Relaxed structures from a DFT study of F on O's site next to interstitial H in TiO2 (I41/amd)

They can include metastable forms, forms that only their symmetry keeps from distorting, and reference structures, such as a clean host or a free molecule. Many lattices were held, and may come from another functional. Learned potentials proposed many of the starting structures, and made any amorphous part.

A supercell with the defect (1 F, 1 H, 107 O and 54 Ti atoms, charge +2), relaxed in r2SCAN:
163
Lattice="-3.7775 7.5551 9.5809 -7.5551 3.7775 -9.5809 -13.2214 -1.8888 4.7904" pbc="T T T"
O -15.108 2.815 -6.403
O -7.554 2.824 -6.4
O -11.335 2.863 -6.395
Ti -13.225 2.821 -5.991
Ti -9.439 2.833 -5.989
Ti -5.667 2.829 -5.995
O -13.285 4.736 -5.594
O -9.425 4.722 -5.579
O -17.005 2.844 -4.011
O -13.214 2.842 -4.009
O -9.438 2.832 -4
O -5.676 2.829 -4.005
O -9.425 6.61 -3.999
Ti -16.991 4.724 -3.587
Ti -13.221 4.72 -3.58
Ti -9.441 4.716 -3.596
O -15.106 4.741 -3.186
O -11.328 4.719 -3.186
O -7.555 4.725 -3.18
O -13.26 8.501 -1.667
O -17 0.946 -1.611
O -13.222 0.937 -1.606
O -9.441 0.941 -1.603
O -5.667 0.954 -1.605
O -1.89 0.952 -1.606
O -20.759 4.722 -1.61
O -16.991 4.707 -1.612
O -13.219 4.705 -1.605
O -9.442 4.724 -1.6
O -5.673 4.722 -1.604
O -9.443 8.496 -1.602
Ti -15.112 0.936 -1.206
Ti -11.333 0.932 -1.201
Ti -7.557 0.911 -1.214
Ti -3.78 0.947 -1.206
Ti -18.869 4.71 -1.205
Ti -15.103 4.712 -1.2
Ti -11.326 4.727 -1.202
Ti -7.561 4.756 -1.205
Ti -11.321 8.505 -1.17
O -18.886 2.829 -0.793
O -15.111 2.825 -0.791
O -11.328 2.831 -0.785
O -7.555 2.834 -0.783
O -3.782 2.839 -0.78
O -18.86 6.607 -0.8
O -15.106 6.601 -0.794
O -11.351 6.612 -0.796
O -7.552 6.618 -0.789
O -11.342 10.387 -0.799
O -15.11 0.934 0.788
O -11.337 0.941 0.791
O -7.555 0.938 0.799
O -3.777 0.952 0.793
O -18.887 4.719 0.783
O -15.115 4.71 0.791
O -11.308 4.719 0.793
O -7.559 4.727 0.794
O -15.11 8.498 0.779
O -11.343 8.5 0.777
Ti -7.555 2.824 1.113
Ti -18.89 2.822 1.188
Ti -15.115 2.806 1.186
Ti -11.341 2.824 1.169
Ti -3.766 2.852 1.177
Ti -22.592 6.603 1.191
Ti -18.856 6.589 1.198
Ti -15.101 6.562 1.206
Ti -11.336 6.601 1.197
Ti -7.565 6.617 1.198
Ti -15.107 10.435 1.21
Ti -11.333 10.4 1.199
O -17.006 2.827 1.605
O -13.225 2.834 1.6
O -9.427 2.79 1.644
O -5.685 2.793 1.647
O -20.757 6.615 1.609
O -16.992 6.61 1.602
O -13.222 6.605 1.597
O -9.446 6.638 1.606
O -13.224 10.386 1.604
O -11.328 -0.927 3.187
O -15.127 2.826 3.182
O -11.37 2.824 3.192
O -3.74 2.825 3.197
O -7.559 6.513 3.192
O -18.881 6.611 3.184
O -15.11 6.607 3.178
O -11.34 6.619 3.181
O -7.556 3.145 3.276
H -7.553 4.115 3.405
Ti -13.224 -0.942 3.586
Ti -9.442 -0.949 3.585
Ti -17.027 2.847 3.588
Ti -13.283 2.839 3.594
Ti -9.584 2.804 3.608
Ti -5.529 2.799 3.61
Ti -1.827 2.829 3.598
Ti -20.768 6.627 3.608
Ti -16.997 6.617 3.6
Ti -13.224 6.62 3.595
Ti -9.456 6.618 3.591
Ti -5.661 6.614 3.598
O -13.23 0.946 3.998
O -9.377 0.961 3.983
O -17 4.724 4.004
O -13.242 4.724 3.997
O -9.509 4.724 3.996
O -5.606 4.72 3.999
O -20.776 8.505 3.996
O -16.991 8.504 3.997
O -13.233 8.503 3.997
O -9.427 8.493 3.999
O -13.225 -0.945 5.577
O -17.029 2.838 5.59
O -13.238 2.837 5.577
O -9.484 2.837 5.588
O -5.622 2.834 5.593
O -20.773 6.618 5.582
O -16.999 6.618 5.579
O -13.235 6.613 5.575
O -9.434 6.604 5.587
O -5.679 6.601 5.589
Ti -13.216 0.946 5.97
Ti -17.026 4.735 5.99
Ti -13.292 4.726 5.975
Ti -9.598 4.73 5.968
Ti -5.507 4.723 5.972
Ti -20.777 8.512 5.992
Ti -16.998 8.508 5.992
Ti -13.227 8.503 5.987
Ti -9.439 8.501 5.99
F -7.554 4.693 6.266
O -15.109 0.949 6.395
O -11.329 0.942 6.386
O -18.896 4.747 6.402
O -15.126 4.723 6.398
O -11.368 4.733 6.379
O -3.739 4.733 6.382
O -22.668 8.501 6.39
O -18.887 8.512 6.392
O -15.111 8.506 6.398
O -11.333 8.486 6.396
O -7.556 8.5 6.397
O -9.402 4.72 7.912
O -16.998 4.728 7.981
O -13.216 4.718 7.974
Ti -15.115 4.721 8.4
Ti -11.347 4.706 8.405
Ti -7.555 4.721 8.489
O -15.087 2.83 8.793
O -18.905 6.602 8.79
O -15.103 6.608 8.791
O -11.312 6.603 8.783
O -7.554 6.618 8.786
O -15.1 4.719 10.372
O -11.327 4.714 10.356
Ti -18.885 6.603 10.783
Ti -15.106 6.61 10.781
Ti -11.327 6.606 10.782
O -16.998 6.599 11.184
O -13.218 6.606 11.181
O -9.44 6.605 11.181
